Relaxed point defects in Ca2Ga2O5 (Ima2)

Each is one defect in a periodic cell, named by the atoms that it adds and removes. Nearby atoms may have rearranged, and its site needn't be the most stable one. Unless it was free, the lattice is the bulk crystal's, which may come from another functional.

N in place of one O atom (Ca20Ga20NO49, charge -1), relaxed in r2SCAN:
90
Lattice="-7.292 2.785 8.027 7.292 2.785 8.027 -7.292 8.3551 -2.6757" pbc="T T T"
O -2.052 3.183 -0.242
O -5.256 8.71 -0.24
Ga -7.31 8.349 -0.083
O -7.094 6.961 1.245
O -0.212 1.433 1.278
O -7.517 9.692 1.292
O -3.644 7.68 2.041
O -5.241 5.188 2.42
O -2.052 5.19 2.4
Ca -1.547 2.952 2.641
Ca -5.736 8.503 2.637
Ca -8.862 8.211 2.689
Ca -1.556 8.501 2.656
Ga -3.645 5.964 2.822
O 0.195 4.181 3.924
O -7.074 6.969 3.926
O -0.224 6.926 3.967
O -7.514 9.802 3.967
O -3.643 6.257 4.691
O -10.937 10.452 4.722
O 2.048 2.393 5.15
O -5.235 3.171 5.099
O -2.056 3.175 5.086
O -9.34 7.981 5.124
O -5.232 8.747 5.076
O -2.061 8.751 5.065
Ga -0.002 2.786 5.267
Ca -5.716 5.416 5.327
Ca -1.572 5.42 5.344
Ca -8.853 5.734 5.334
Ca 1.564 5.734 5.304
Ga -7.269 8.361 5.274
Ga -0.02 8.362 5.276
Ca -5.726 10.99 5.3
Ca -1.565 10.991 5.322
Ga -3.644 2.4 5.522
Ga 3.651 3.194 5.505
Ga -3.644 7.957 5.509
Ga -10.937 8.748 5.536
O -7.516 4.132 6.629
O 0.225 4.178 6.588
O -7.072 6.973 6.598
O -0.223 7.021 6.642
O -7.473 9.7 6.638
O 0.19 9.75 6.593
O 3.648 3.475 7.401
O -3.646 7.654 7.358
O -10.938 9.033 7.409
O -5.235 5.164 7.705
O -2.059 5.163 7.704
O 2.046 5.964 7.799
O -5.225 10.743 7.788
O -2.063 10.74 7.773
O -9.329 11.491 7.773
Ga -7.255 5.566 7.935
Ga -0.029 5.566 7.935
Ga -7.269 11.133 7.944
Ca -5.733 2.94 8.005
Ca -1.562 2.939 8.027
Ca -8.834 8.204 8.007
Ca 1.54 8.204 7.994
Ca -5.693 8.487 8.038
Ca -1.601 8.482 8.061
Ga 3.646 5.186 8.19
Ga -10.938 10.751 8.192
Ga -3.642 11.541 8.2
Ga -3.647 5.951 8.287
O 0.215 4.171 9.264
O -0.213 6.915 9.313
O -7.074 6.959 9.273
O -7.485 9.79 9.314
O 3.648 4.89 10.074
N -3.648 6.184 10.129
O -3.643 11.833 10.075
O -5.243 8.785 10.542
O -2.055 8.784 10.512
Ga -7.264 8.361 10.627
Ga -0.03 8.363 10.627
Ca -5.72 5.402 10.697
Ca -1.574 5.4 10.702
Ca 1.547 5.735 10.655
Ca -5.723 10.998 10.695
Ga -3.647 7.877 10.863
O 0.228 4.165 11.952
O -0.197 7.01 11.99
O -7.074 12.541 11.951
O -3.642 7.704 12.804
O -2.047 5.172 13.153
O -5.247 10.768 13.163
Ga 0.001 5.571 13.292

N in place of one O atom (Ca20Ga20NO49, charge +1), loosely relaxed in r2SCAN:
90
Lattice="-7.292 2.785 8.027 7.292 2.785 8.027 -7.292 8.3551 -2.6757" pbc="T T T"
O -6.134 7.397 -1.116
N -5.342 8.553 -0.395
O -2.09 3.16 -0.292
Ga -7.44 8.423 -0.027
Ca -5.678 5.424 0.096
O -7.211 6.943 1.231
O -0.311 1.429 1.261
O -7.609 9.718 1.314
O -3.66 7.661 2.032
O -2.066 5.188 2.424
O -5.253 5.194 2.497
Ca -5.753 8.478 2.649
Ca -1.585 8.477 2.628
Ca -1.598 2.969 2.672
Ca -8.884 8.193 2.743
Ga -3.643 5.977 2.87
O 0.229 4.164 3.918
O -7.1 6.965 3.923
O -0.242 6.86 3.96
O -7.492 9.829 3.973
O -3.632 6.291 4.738
O -10.889 10.427 4.69
O 2.044 2.345 5.025
O -2.062 3.216 5.093
O -9.359 7.966 5.084
O -5.225 8.745 5.1
O -1.992 8.759 5.135
O -5.243 3.161 5.187
Ga 0.026 8.264 5.167
Ca -1.604 11.043 5.232
Ga 0.001 2.799 5.267
Ca -5.742 5.459 5.313
Ca -8.887 5.727 5.32
Ca 1.586 5.704 5.32
Ga -7.314 8.371 5.275
Ca -1.584 5.415 5.352
Ca -5.753 10.972 5.369
Ga -3.617 2.374 5.498
Ga 3.612 3.136 5.506
Ga -3.616 8.003 5.537
Ga -10.964 8.738 5.52
O -7.502 4.174 6.6
O 0.198 4.238 6.597
O -7.121 6.991 6.597
O -7.509 9.722 6.635
O -0.143 7.254 6.72
O 3.586 3.462 7.377
O -3.658 7.696 7.408
O -10.886 8.946 7.391
O -2.036 10.665 7.644
Ca -5.639 3.072 7.8
O -2.034 5.248 7.761
O -5.27 5.284 7.769
O 2.029 5.965 7.786
O -5.233 10.735 7.802
O -9.352 11.512 7.831
Ga -7.359 5.579 7.931
Ca -1.567 2.962 8.027
Ga 0.031 5.597 7.975
Ca -8.847 8.182 8.005
Ca -5.749 8.484 7.994
Ga -7.306 11.129 7.964
Ca -1.627 8.429 8.145
Ga -3.613 11.497 8.14
Ga 3.619 5.17 8.18
Ga -3.652 5.985 8.192
Ga -10.946 10.665 8.151
O 0.197 4.19 9.316
O -7.121 6.929 9.277
O -7.493 9.771 9.317
O -0.211 6.896 9.355
O -7.079 12.492 9.358
O -3.611 11.825 10.009
O 3.643 4.858 10.05
O -3.659 6.217 10.076
O -5.254 8.717 10.451
O -2.087 8.714 10.514
Ca -5.783 5.372 10.604
Ga -7.291 8.324 10.611
Ga -0.026 8.347 10.648
Ca -5.685 10.958 10.625
Ca -1.568 5.407 10.709
Ca 1.561 5.708 10.721
Ga -3.682 7.917 10.889
O -0.214 6.977 11.989
O -7.089 12.587 12.118
O -3.665 7.628 12.754
O -5.239 10.725 13.035
O -2.047 5.163 13.205
Ga -0.011 5.57 13.315

N in place of one O atom (Ca20Ga20NO49, charge +3), loosely relaxed in r2SCAN:
90
Lattice="-7.292 2.785 8.027 7.292 2.785 8.027 -7.292 8.3551 -2.6757" pbc="T T T"
O -2.132 3.31 -0.317
O -5.275 8.734 -0.271
Ga -7.333 8.331 -0.016
O -7.091 6.97 1.335
O -0.333 1.481 1.447
O -7.5 9.683 1.353
O -3.647 7.628 2.02
O -1.99 5.127 2.308
O -5.239 5.149 2.52
Ca 1.616 2.563 2.716
Ca -8.855 8.224 2.714
Ca -5.701 8.493 2.676
Ca -1.594 8.498 2.667
Ga -3.601 5.917 2.799
Ca -1.685 2.886 2.913
O 0.199 4.105 3.676
O -0.222 6.925 4.008
O -7.493 9.844 3.975
O -7.097 6.946 4.063
O -3.628 6.232 4.677
O -10.95 10.475 4.769
O 2.048 2.404 5.102
O -2.068 8.686 5.066
O -5.216 8.802 5.095
O -5.29 3.125 5.204
O -2.06 3.218 5.182
Ca -5.704 5.353 5.192
Ga -7.216 8.458 5.236
Ga 0.048 2.802 5.278
O -9.27 8.017 5.267
Ga -0.007 8.36 5.294
Ca -5.714 11.065 5.315
Ca -1.584 5.47 5.428
Ca 1.584 5.775 5.367
Ca -1.664 10.839 5.396
Ga 3.642 3.195 5.525
Ga -3.663 7.93 5.484
Ga -10.937 8.76 5.543
Ga -3.656 2.411 5.581
O 0.23 4.236 6.519
O -7.422 9.695 6.646
O 0.164 9.763 6.63
O -7.606 4.074 6.651
O -0.202 7.041 6.669
O -6.722 6.916 6.752
O 3.675 3.525 7.395
O -3.605 7.706 7.369
O -11.009 9.047 7.406
O -5.236 5.325 7.737
O -2.051 5.181 7.773
O 2.026 5.985 7.798
O -2.078 10.724 7.827
O -5.252 10.888 7.782
O -9.337 11.463 7.764
Ca -8.928 8.363 7.917
Ga -7.298 11.155 7.939
Ca -5.775 2.883 7.994
Ca -1.565 2.944 8.001
Ga -7.818 5.26 7.991
Ga 0.011 5.593 7.959
N -6.254 6.36 8.048
Ca -5.595 8.699 7.977
Ca 1.541 8.221 8.062
Ca -1.548 8.506 8.062
Ga 3.604 5.21 8.213
Ga -3.556 6.064 8.214
Ga -10.967 10.755 8.184
Ga -3.634 11.574 8.22
O 0.175 4.188 9.254
O -0.237 6.925 9.339
O -7.479 9.677 9.263
O -7.124 12.473 9.303
O 3.649 4.916 10.063
O -3.655 6.264 10.062
O -3.617 11.869 10.089
O -5.292 8.717 10.395
O -2.068 8.757 10.589
Ca -1.582 5.392 10.689
Ca 1.536 5.68 10.698
Ga -0.011 8.337 10.65
Ga -7.329 8.463 10.702
Ca -5.71 11.038 10.701
Ga -3.693 7.965 10.877
O -0.205 6.976 12.007
O -7.124 12.531 11.981
O -3.69 7.675 12.744
O -2.089 5.158 13.102
O -5.226 10.777 13.095
Ca -1.615 8.525 13.221
Ga -0.068 5.524 13.302

N in place of one O atom (Ca20Ga20NO49, atomic moments summing to 0.7 μB), loosely relaxed in r2SCAN:
90
Lattice="-7.292 2.785 8.027 7.292 2.785 8.027 -7.292 8.3551 -2.6757" pbc="T T T"
O -2.065 3.183 -0.277
N -5.255 8.664 -0.275
Ga -7.31 8.373 -0.083
O -0.266 1.45 1.266
O -7.121 6.97 1.266
O -3.602 7.666 2.084
O -5.226 5.193 2.439
O -2.041 5.179 2.436
Ca -5.723 8.478 2.638
Ca -1.575 2.943 2.673
Ca -8.849 8.193 2.669
Ga -3.628 5.96 2.869
O -0.243 1.372 3.949
O 0.226 4.192 3.934
O -7.077 6.939 3.94
O -7.484 9.777 3.947
O -0.194 6.927 3.957
O -3.632 6.247 4.745
O -10.922 10.448 4.72
O 2.066 2.366 5.057
O -5.231 3.178 5.13
O -2.049 3.19 5.112
O -9.339 7.967 5.094
O -5.223 8.735 5.107
O -2.035 8.74 5.125
Ga 0.009 2.781 5.267
Ca -5.729 5.423 5.334
Ca -8.856 5.723 5.328
Ca 1.572 5.725 5.334
Ga -7.281 8.354 5.267
Ga 0.021 8.356 5.275
Ca -5.723 10.975 5.341
Ca -1.556 10.986 5.329
Ca -1.546 5.423 5.351
Ga -3.633 2.394 5.523
Ga 3.647 3.159 5.508
Ga -3.631 7.96 5.533
Ga -10.928 8.748 5.531
O -7.501 4.146 6.616
O 0.229 4.157 6.609
O -7.082 6.983 6.611
O -0.198 6.999 6.631
O -7.487 9.714 6.623
O 0.266 9.747 6.609
O 3.644 3.463 7.384
O -3.635 7.664 7.41
O -10.912 9.019 7.411
O -5.246 5.196 7.786
O -2.045 5.176 7.793
O 2.06 5.965 7.781
O -5.225 10.741 7.782
O -2.05 10.738 7.757
O -9.306 11.515 7.798
Ca -5.728 2.952 7.941
Ga -7.312 5.573 7.938
Ga 0.018 5.568 7.949
Ga -7.274 11.137 7.949
Ca -1.548 2.932 8.014
Ca -8.834 8.199 8.011
Ca 1.569 8.209 8.024
Ca -5.72 8.5 8.007
Ca -1.549 8.5 8.014
Ga 3.648 5.173 8.186
Ga -3.642 5.954 8.202
Ga -10.892 10.729 8.223
Ga -3.634 11.527 8.188
O 0.227 4.192 9.288
O -7.083 6.949 9.284
O -0.196 6.925 9.305
O -7.485 9.776 9.304
O 3.649 4.879 10.063
O -3.653 6.235 10.083
O -3.631 11.833 10.062
O -5.231 8.739 10.455
O -2.056 8.73 10.465
Ca -5.772 5.445 10.649
Ga -0.004 8.35 10.625
Ga -7.285 8.355 10.625
Ca -1.55 5.412 10.682
Ca 1.57 5.726 10.683
Ca -5.714 10.983 10.68
Ca -8.825 11.289 10.699
Ga -3.647 7.949 10.876
O 0.236 4.16 11.963
O -0.202 6.987 11.973
O -7.082 12.544 11.957
O -3.646 7.657 12.75
O -2.048 5.17 13.122
O -5.225 10.751 13.128
Ga 0.002 5.567 13.291

N in place of one O atom (Ca20Ga20NO49, charge +2, atomic moments summing to 0.7 μB), loosely relaxed in r2SCAN:
90
Lattice="-7.292 2.785 8.027 7.292 2.785 8.027 -7.292 8.3551 -2.6757" pbc="T T T"
O -5.93 7.637 -0.91
N -5.147 8.645 -0.363
O -2.077 3.129 -0.275
Ga -7.604 8.424 -0.029
Ca -5.673 5.397 0.071
O -7.22 6.934 1.142
O -0.287 1.376 1.256
O -7.561 9.692 1.304
O -3.665 7.673 2.039
O -2.075 5.194 2.404
O -5.263 5.206 2.464
Ca -1.576 8.479 2.639
Ca -1.609 2.988 2.658
Ca -5.75 8.511 2.689
Ca -8.898 8.199 2.789
Ga -3.651 5.97 2.861
O 0.199 4.163 3.912
O -7.103 6.98 3.885
O -0.243 6.848 3.963
O -7.499 9.832 3.97
O -3.644 6.271 4.725
O -10.885 10.431 4.7
O 2.032 2.367 5.026
O -2.058 3.191 5.07
O -9.358 7.957 5.103
O -5.234 8.74 5.085
O -2.02 8.743 5.113
O -5.247 3.155 5.221
Ga -0.035 8.241 5.165
Ca -1.651 11.038 5.185
Ga -0.007 2.805 5.269
Ca -5.751 5.454 5.293
Ca -8.885 5.72 5.32
Ca 1.583 5.713 5.314
Ga -7.295 8.367 5.277
Ca -1.598 5.395 5.35
Ca -5.755 10.974 5.362
Ga -3.614 2.369 5.497
Ga 3.605 3.151 5.495
Ga -3.636 7.978 5.528
Ga -10.954 8.74 5.53
O -7.51 4.16 6.592
O 0.187 4.247 6.589
O -7.105 6.965 6.581
O -7.506 9.707 6.636
O -0.165 7.274 6.735
O 3.566 3.468 7.361
O -3.687 7.664 7.391
O -10.869 8.946 7.409
O -2.098 10.638 7.605
Ca -5.667 3.048 7.695
O -5.279 5.231 7.81
O -2.038 5.242 7.766
O 2.029 5.965 7.772
O -5.251 10.726 7.802
O -9.277 11.531 7.826
Ga -7.348 5.557 7.926
Ca -1.549 2.959 8.031
Ga 0.029 5.59 7.976
Ca -8.824 8.146 7.983
Ca -5.751 8.48 8.001
Ga -7.273 11.126 7.966
Ga -3.65 11.507 8.144
Ga 3.613 5.166 8.177
Ga -3.664 5.962 8.191
Ca -1.67 8.384 8.162
Ga -10.787 10.626 8.199
O 0.224 4.192 9.314
O -7.127 6.914 9.269
O -7.502 9.769 9.321
O -0.213 6.893 9.354
O -7.062 12.49 9.375
O -3.616 11.818 10.011
O 3.638 4.86 10.051
O -3.654 6.227 10.072
O -5.263 8.711 10.465
O -2.082 8.726 10.512
Ca -5.792 5.44 10.63
Ga -7.308 8.324 10.604
Ga -0.026 8.354 10.626
Ca -5.689 10.951 10.649
Ca -1.56 5.426 10.701
Ca 1.556 5.716 10.713
Ga -3.679 7.926 10.886
O -0.202 6.99 11.984
O -7.117 12.586 12.151
O -3.663 7.64 12.748
O -5.267 10.768 13.102
O -2.053 5.166 13.2
Ga -0.031 5.572 13.296

Ag in place of one Ca atom (AgCa19Ga20O50, charge -1), loosely relaxed in r2SCAN:
90
Lattice="-7.292 2.785 8.027 7.292 2.785 8.027 -7.292 8.3551 -2.6757" pbc="T T T"
O -2.064 3.19 -0.253
Ga -7.28 8.365 -0.088
O -5.28 8.758 0.058
O -0.262 1.465 1.317
O -7.128 6.975 1.271
O -7.547 9.723 1.289
O -3.608 7.665 2.077
O -5.23 5.192 2.393
O -2.053 5.182 2.43
Ca -5.727 8.517 2.591
Ca -1.574 2.941 2.659
Ca -8.862 8.205 2.657
Ga -3.644 5.962 2.857
O 0.219 4.194 3.932
O -7.074 6.938 3.94
O -0.202 6.922 3.946
O -7.512 9.777 3.948
O -3.655 6.249 4.733
O -10.837 10.411 4.653
O -5.223 3.19 4.998
O -2.066 3.202 5.07
O -9.352 7.956 5.125
O -5.239 8.747 5.107
O -2.051 8.739 5.108
O 2.036 2.421 5.159
Ga -0.021 2.785 5.269
Ca -1.563 5.43 5.331
Ca -8.858 5.725 5.327
Ca 1.554 5.703 5.333
Ga -7.292 8.354 5.261
Ga 0.03 8.36 5.265
Ca -5.722 10.985 5.305
Ca -1.451 10.993 5.317
Ca -5.736 5.414 5.36
Ga -3.656 2.406 5.494
Ga 3.656 3.169 5.535
Ga -3.646 7.969 5.518
Ga -10.952 8.76 5.514
O -7.563 4.192 6.57
O 0.186 4.158 6.612
O -7.083 6.996 6.618
O -0.202 6.982 6.61
O -7.5 9.724 6.616
O 0.2 9.697 6.645
O 3.683 3.454 7.411
O -3.646 7.673 7.398
O -10.951 9.062 7.393
O -5.261 5.215 7.78
O -2.066 5.188 7.77
O 2.053 5.946 7.777
O -5.239 10.746 7.764
O -2.061 10.743 7.776
O -9.361 11.533 7.769
Ga -7.262 5.535 7.945
Ga -0.01 5.572 7.94
Ga -7.284 11.142 7.938
Ca -1.556 2.944 8.014
Ca -8.85 8.191 7.99
Ca 1.556 8.204 8.012
Ca -5.737 8.502 7.994
Ca -1.559 8.519 8.002
Ag -5.559 2.873 8.105
Ga 3.656 5.168 8.19
Ga -3.656 5.962 8.198
Ga -10.943 10.75 8.222
Ga -3.647 11.53 8.177
O 0.205 4.198 9.279
O -0.214 6.937 9.284
O -7.085 6.955 9.279
O -7.499 9.782 9.292
O 3.639 4.885 10.066
O -3.65 6.246 10.078
O -3.653 11.828 10.052
O -5.236 8.741 10.446
O -2.064 8.739 10.475
Ga -7.297 8.354 10.613
Ga -0.001 8.356 10.622
Ca -5.747 5.422 10.681
Ca -1.558 5.417 10.712
Ca 1.557 5.73 10.657
Ca -5.729 10.984 10.675
Ca -8.837 11.306 10.694
Ga -3.653 7.954 10.878
O 0.22 4.161 11.949
O -7.117 12.512 11.925
O -0.2 6.982 11.951
O -3.655 7.662 12.752
O -2.065 5.174 13.096
O -5.233 10.726 13.121
Ga 0.066 5.578 13.314

Ag in place of one Ca atom (AgCa19Ga20O50, charge +1), loosely relaxed in r2SCAN:
90
Lattice="-7.292 2.785 8.027 7.292 2.785 8.027 -7.292 8.3551 -2.6757" pbc="T T T"
O -2.04 3.182 -0.201
Ga -7.263 8.335 -0.014
O -5.272 8.795 0.2
O 0.098 1.297 1.16
O -7.161 6.885 1.184
O -3.598 7.659 2.12
O -2.063 5.19 2.409
O -5.264 5.195 2.479
Ca -5.694 8.537 2.625
Ca -1.634 3.009 2.74
Ca -8.882 8.228 2.711
Ca -1.531 8.486 2.697
Ca 1.556 2.672 2.765
Ga -3.65 5.958 2.878
O -0.315 1.401 3.911
O 0.144 4.18 3.941
O -7.144 6.989 3.89
O -0.21 6.885 3.981
O -7.521 9.806 3.952
O -3.648 6.245 4.747
O -11.18 10.555 4.791
O -5.289 3.18 4.994
O -9.389 8.072 5.14
O -5.224 8.75 5.072
O 1.997 2.455 5.191
O -2.114 3.193 5.212
Ca -5.762 5.404 5.248
Ga 0.11 8.353 5.243
O -2.007 8.719 5.248
Ca -1.5 10.951 5.243
Ga -0.043 2.808 5.301
Ca 1.565 5.693 5.32
Ca -8.9 5.767 5.289
Ga -7.257 8.38 5.261
Ca -5.716 11 5.31
Ca -1.565 5.453 5.378
Ga -3.742 2.429 5.542
Ga 3.645 3.167 5.54
Ga -3.647 7.957 5.53
Ga -11.021 8.797 5.552
O 0.59 9.878 6.507
O -7.62 4.205 6.562
O 0.189 4.222 6.599
O -7.033 6.978 6.585
O -7.468 9.705 6.632
O -0.142 7.124 6.694
O 3.685 3.464 7.413
O -3.72 7.607 7.407
O -10.985 9.077 7.422
O -5.18 5.02 7.672
O -1.974 10.779 7.677
O -9.372 11.502 7.744
O -2.03 5.195 7.769
O 2.066 5.938 7.817
O -5.193 10.741 7.823
Ga -7.353 5.586 7.872
Ga -7.291 11.136 7.938
Ca -1.596 2.933 8.021
Ga 0.008 5.575 7.961
Ca -8.885 8.239 7.99
Ca -5.749 8.516 8.018
Ca -1.632 8.459 8.031
Ca 1.586 8.165 8.087
Ga 3.662 5.158 8.214
Ga -3.634 5.912 8.193
Ga -3.589 11.53 8.188
Ag -5.654 3.103 8.266
Ga -10.945 10.759 8.277
O 0.206 4.149 9.258
O -7.09 6.849 9.294
O -0.237 6.882 9.336
O -7.502 9.758 9.297
O 3.662 4.884 10.086
O -3.675 6.215 10.052
O -3.634 11.858 10.076
O -5.277 8.687 10.449
O -2.107 8.761 10.442
Ga -7.31 8.34 10.622
Ga -0.051 8.336 10.618
Ca -5.72 10.967 10.632
Ca -1.579 5.388 10.732
Ca 1.546 5.698 10.663
Ga -3.671 7.932 10.855
O 0.186 4.161 11.934
O -7.148 12.49 11.906
O -0.268 7.011 11.979
O -3.656 7.641 12.726
O -5.213 10.693 13.046
O -2.087 5.135 13.138
Ga 0.02 5.574 13.307

Ag in place of one Ca atom (AgCa19Ga20O50, atomic moments summing to 0.9 μB), loosely relaxed in r2SCAN:
90
Lattice="-7.292 2.785 8.027 7.292 2.785 8.027 -7.292 8.3551 -2.6757" pbc="T T T"
O -2.039 3.177 -0.2
Ga -7.279 8.341 -0.038
O -5.275 8.773 0.164
O -0.045 1.376 1.242
O -7.154 6.917 1.228
O -3.6 7.654 2.109
O -2.057 5.171 2.419
O -5.25 5.194 2.451
Ca -5.713 8.521 2.612
Ca 1.551 2.65 2.726
Ca -1.584 2.962 2.676
Ca -8.873 8.21 2.696
Ca -1.541 8.5 2.697
Ga -3.641 5.95 2.872
O -0.298 1.375 3.948
O 0.181 4.175 3.933
O -7.124 6.971 3.913
O -0.213 6.894 3.976
O -7.535 9.798 3.963
O -3.65 6.248 4.744
O -11.04 10.506 4.739
O -5.261 3.181 4.998
O -2.095 3.202 5.142
O -9.378 8.016 5.144
O -5.235 8.746 5.087
O 2.006 2.435 5.193
O -2.024 8.731 5.201
Ga -0.048 2.794 5.291
Ca -5.754 5.409 5.288
Ca -8.884 5.744 5.316
Ca 1.555 5.699 5.326
Ga -7.281 8.369 5.265
Ga 0.081 8.358 5.262
Ca -5.73 10.992 5.302
Ca -1.474 10.972 5.285
Ca -1.565 5.443 5.362
Ga -3.701 2.42 5.528
Ga 3.645 3.164 5.542
Ga -3.648 7.965 5.527
Ga -10.995 8.79 5.533
O -7.593 4.197 6.574
O 0.181 4.199 6.601
O -7.067 6.988 6.599
O -7.485 9.712 6.634
O 0.414 9.802 6.563
O -0.171 7.057 6.666
O 3.682 3.458 7.416
O -3.687 7.652 7.409
O -10.975 9.069 7.411
O -5.224 5.137 7.7
O -2.016 10.76 7.718
O -2.052 5.193 7.772
O 2.063 5.941 7.803
O -5.217 10.749 7.808
O -9.372 11.519 7.753
Ga -7.298 5.572 7.908
Ga -7.293 11.141 7.941
Ca -1.59 2.938 8.025
Ga -0.004 5.572 7.955
Ca -8.871 8.216 7.993
Ca -5.749 8.518 8.01
Ca -1.597 8.484 8.014
Ca 1.565 8.182 8.053
Ag -5.641 3.059 8.236
Ga 3.661 5.16 8.208
Ga -3.648 5.945 8.191
Ga -3.614 11.531 8.191
Ga -10.942 10.75 8.262
O 0.205 4.166 9.264
O -7.08 6.912 9.285
O -0.226 6.9 9.322
O -7.507 9.776 9.304
O 3.655 4.884 10.083
O -3.672 6.227 10.063
O -3.64 11.842 10.074
O -5.26 8.718 10.454
O -2.092 8.745 10.453
Ga -7.304 8.347 10.623
Ga -0.033 8.342 10.625
Ca -1.574 5.404 10.728
Ca 1.551 5.712 10.661
Ca -5.727 10.978 10.651
Ga -3.668 7.94 10.866
O 0.196 4.172 11.935
O -7.141 12.49 11.906
O -0.243 7.002 11.975
O -3.661 7.647 12.74
O -2.084 5.148 13.118
O -5.224 10.708 13.081
Ga 0.042 5.577 13.316

Hg in place of one Ga atom (Ca20Ga19HgO50, charge -1), loosely relaxed in r2SCAN:
90
Lattice="-7.292 2.785 8.027 7.292 2.785 8.027 -7.292 8.3551 -2.6757" pbc="T T T"
O -5.263 8.729 -0.283
O -2.096 3.239 -0.239
Ga -7.353 8.353 -0.08
O -0.341 1.399 1.282
O -7.086 6.989 1.265
O -3.646 7.675 2.01
O -5.235 5.198 2.434
O -2.057 5.197 2.429
Ca -5.731 8.501 2.631
Ca -1.571 2.954 2.693
Ca -8.857 8.202 2.655
Ga -3.645 5.981 2.846
O 0.199 4.209 3.944
O -7.098 6.944 3.929
O -0.193 6.942 3.929
O -7.505 9.776 3.932
O -0.211 1.371 3.95
O -3.645 6.254 4.718
O -10.937 10.506 4.742
O -5.244 8.729 5.008
O -2.047 8.729 5.005
O 2.075 2.367 5.073
O -5.25 3.196 5.127
O -2.041 3.196 5.124
O -9.35 8.015 5.079
Ga 0.057 2.793 5.277
Ca -5.759 5.435 5.34
Ca -1.532 5.435 5.342
Ca -8.86 5.769 5.312
Ca 1.571 5.769 5.31
Ga -7.27 8.363 5.257
Ga -0.021 8.362 5.256
Ca -5.688 10.959 5.335
Ca -1.603 10.958 5.336
Ga -3.645 2.433 5.543
Ga 3.647 3.192 5.487
Ga -3.645 7.984 5.499
Ga -10.937 8.781 5.512
O -7.709 4.129 6.6
O 0.418 4.132 6.599
O -7.139 7.007 6.607
O -0.152 7.007 6.607
O -7.453 9.725 6.615
O 0.162 9.726 6.613
O -3.645 7.868 7.333
O 3.647 3.473 7.39
O -10.937 9.059 7.384
O -5.586 5.083 7.68
O -1.708 5.084 7.681
O -9.321 11.513 7.743
O 2.097 6.024 7.792
O -5.222 10.715 7.844
O -2.07 10.714 7.841
Ga -7.43 5.554 7.943
Ga 0.138 5.554 7.943
Ga -7.229 11.138 7.947
Ca -5.786 2.885 8.012
Ca -1.506 2.886 8.015
Ca -8.843 8.245 8.002
Ca 1.553 8.245 8.002
Ca -5.694 8.45 8.037
Ca -1.596 8.448 8.038
Hg -3.647 5.603 8.111
Ga 3.647 5.172 8.198
Ga -10.938 10.776 8.163
Ga -3.645 11.528 8.226
O 0.343 4.183 9.308
O -7.11 6.932 9.297
O -0.179 6.932 9.298
O -7.496 9.776 9.293
O 3.647 4.87 10.078
O -3.645 11.862 10.098
O -3.646 6.165 10.44
O -5.229 8.733 10.49
O -2.062 8.732 10.486
Ga -7.286 8.354 10.617
Ga -0.005 8.354 10.617
Ca -5.75 5.405 10.676
Ca -1.542 5.406 10.675
Ca 1.573 5.74 10.72
Ca -5.725 10.988 10.682
Ca -8.852 11.285 10.658
Ga -3.645 7.926 10.943
O 0.212 4.158 11.976
O -0.198 6.996 11.972
O -7.079 12.559 11.957
O -3.645 7.738 12.849
O -2.074 5.151 13.097
O -5.234 10.801 13.11
Ga -0.057 5.578 13.304

Hg in place of one Ga atom (Ca20Ga19HgO50, charge +1), loosely relaxed in r2SCAN:
90
Lattice="-7.292 2.785 8.027 7.292 2.785 8.027 -7.292 8.3551 -2.6757" pbc="T T T"
O -2.052 3.188 -0.24
Hg -7.29 8.352 -0.057
O -0.383 1.476 1.272
O -6.838 6.956 1.338
O -7.707 9.731 1.361
O -3.68 7.681 2.019
O -2.066 5.216 2.417
O -5.253 5.148 2.49
Ca -1.566 8.471 2.637
Ca -1.623 3.007 2.675
Ga -3.666 5.978 2.833
Ca -8.914 8.231 2.815
Ca -5.683 8.517 2.796
O 0.201 4.183 3.933
O -0.184 6.89 3.946
O -7.102 6.952 3.942
O -7.48 9.8 3.955
O -3.664 6.266 4.704
O -10.9 10.418 4.689
O 2.023 2.392 5.045
O -2.049 3.202 5.114
O -9.355 7.951 5.135
O -2.018 8.672 5.079
O -5.226 8.767 5.132
O -5.244 3.165 5.156
Ga 0.003 8.294 5.233
Ga 0.018 2.842 5.312
Ca -5.725 5.413 5.325
Ca -1.576 5.444 5.338
Ca 1.583 5.713 5.336
Ga -7.295 8.365 5.296
Ca -1.63 10.936 5.285
Ca -8.867 5.707 5.391
Ca -5.732 11.016 5.394
Ga -3.633 2.384 5.499
Ga 3.624 3.173 5.491
Ga -3.637 7.96 5.527
Ga -10.947 8.747 5.545
O 0.226 4.183 6.63
O -7.08 6.992 6.602
O -0.199 6.997 6.635
O -7.517 9.722 6.614
O 0.364 9.678 6.593
O -7.507 4.132 6.664
O 3.616 3.483 7.356
O -3.666 7.627 7.38
O -10.937 9.057 7.409
O -2.355 10.495 7.517
O -12.232 11.78 7.515
O -5.274 5.205 7.768
O -2.052 5.185 7.776
O 2.061 5.938 7.783
O -5.333 10.778 7.818
O -9.258 11.506 7.831
Ga -7.281 5.605 7.915
Ca -5.664 2.95 7.951
Ca -1.567 2.947 8.037
Ga 0.005 5.573 7.967
Ca 1.617 8.134 8.033
Ca -8.858 8.228 8.017
Ca -1.618 8.416 8.003
Ca -5.718 8.521 8.003
Ga -7.297 11.138 7.967
Ga 3.657 5.167 8.202
Ga -3.658 5.932 8.194
Ga -10.895 10.787 8.171
Ga -3.695 11.492 8.161
O 0.203 4.223 9.311
O -7.077 6.932 9.286
O -0.206 6.949 9.315
O -7.493 9.753 9.307
O -7.083 12.513 9.331
O -3.596 6.303 10.049
O -3.632 11.824 10.033
O 3.635 4.866 10.072
O -5.217 8.736 10.445
O -2.008 8.792 10.413
Ga -7.279 8.348 10.613
Ca -1.565 5.395 10.71
Ca -5.665 5.51 10.661
Ca 1.561 5.685 10.719
Ga -0.02 8.309 10.678
Ca -5.721 10.982 10.666
Ga -3.603 8 10.849
O -0.246 6.978 12.02
O -7.085 12.528 11.997
O -3.63 7.663 12.714
O -5.233 10.734 13.133
O -2.07 5.154 13.174
Ga -0.013 5.552 13.328
